Relaxed crystal structures

Th3Cd2C (Cmmm), relaxed in r2SCAN:
{"group": "Cmmm", "cell": {"a": 5.107, "b": 16.41, "c": 3.658}, "sites": [["Th", "2a", 0, 0, 0], ["Th", "4j", 0, 0.3903, 0.5], ["Cd", "4i", 0, 0.2019, 0], ["C", "2b", 0.5, 0, 0]]}

Th3Cd2C (P4132), relaxed in r2SCAN:
{"group": "P4_132", "cell": {"a": 8.364}, "sites": [["Th", "12d", 0.125, 0.2086, 0.4586], ["Cd", "8c", 0.0718, 0.0718, 0.0718], ["C", "4a", 0.375, 0.375, 0.375]]}

Th2CI3 (C2/m), relaxed in r2SCAN:
{"group": "C2/m", "cell": {"a": 19.605, "b": 4.151, "c": 12.431, "beta": 123.33}, "sites": [["Th", "4i", 0.0714, 0, 0.4592], ["Th", "4i", 0.3721, 0, 0.2309], ["C", "4i", 0.0735, 0, 0.653], ["I", "4i", 0.1669, 0, 0.0116], ["I", "4i", 0.2732, 0, 0.3774], ["I", "4i", 0.4606, 0, 0.7717]]}

Th2CI3 (Ibam), relaxed in r2SCAN:
{"group": "Ibam", "cell": {"a": 14.634, "b": 7.901, "c": 6.744}, "sites": [["Th", "8j", 0.0774, 0.1607, 0], ["C", "4a", 0, 0, 0.25], ["I", "4b", 0.5, 0, 0.25], ["I", "8j", 0.1991, 0.8204, 0]]}

Th3In2C (Cmmm), relaxed in r2SCAN:
{"group": "Cmmm", "cell": {"a": 5.076, "b": 16.609, "c": 3.698}, "sites": [["Th", "2a", 0, 0, 0], ["Th", "4j", 0, 0.3902, 0.5], ["In", "4i", 0, 0.2009, 0], ["C", "2b", 0.5, 0, 0]]}

Th3In2C (P4132), relaxed in r2SCAN:
{"group": "P4_132", "cell": {"a": 8.419}, "sites": [["Th", "12d", 0.125, 0.2068, 0.4568], ["In", "8c", 0.0685, 0.0685, 0.0685], ["C", "4a", 0.375, 0.375, 0.375]]}

La3CS2 (C2/m), relaxed in r2SCAN:
{"group": "C2/m", "cell": {"a": 7.043, "b": 12.193, "c": 7.18, "beta": 109.15}, "sites": [["La", "4i", 0.22, 0, 0.2248], ["La", "8j", 0.2527, 0.3221, 0.2249], ["C", "4g", 0, 0.1679, 0], ["S", "2b", 0, 0.5, 0], ["S", "2c", 0, 0, 0.5], ["S", "4h", 0, 0.6612, 0.5]]}
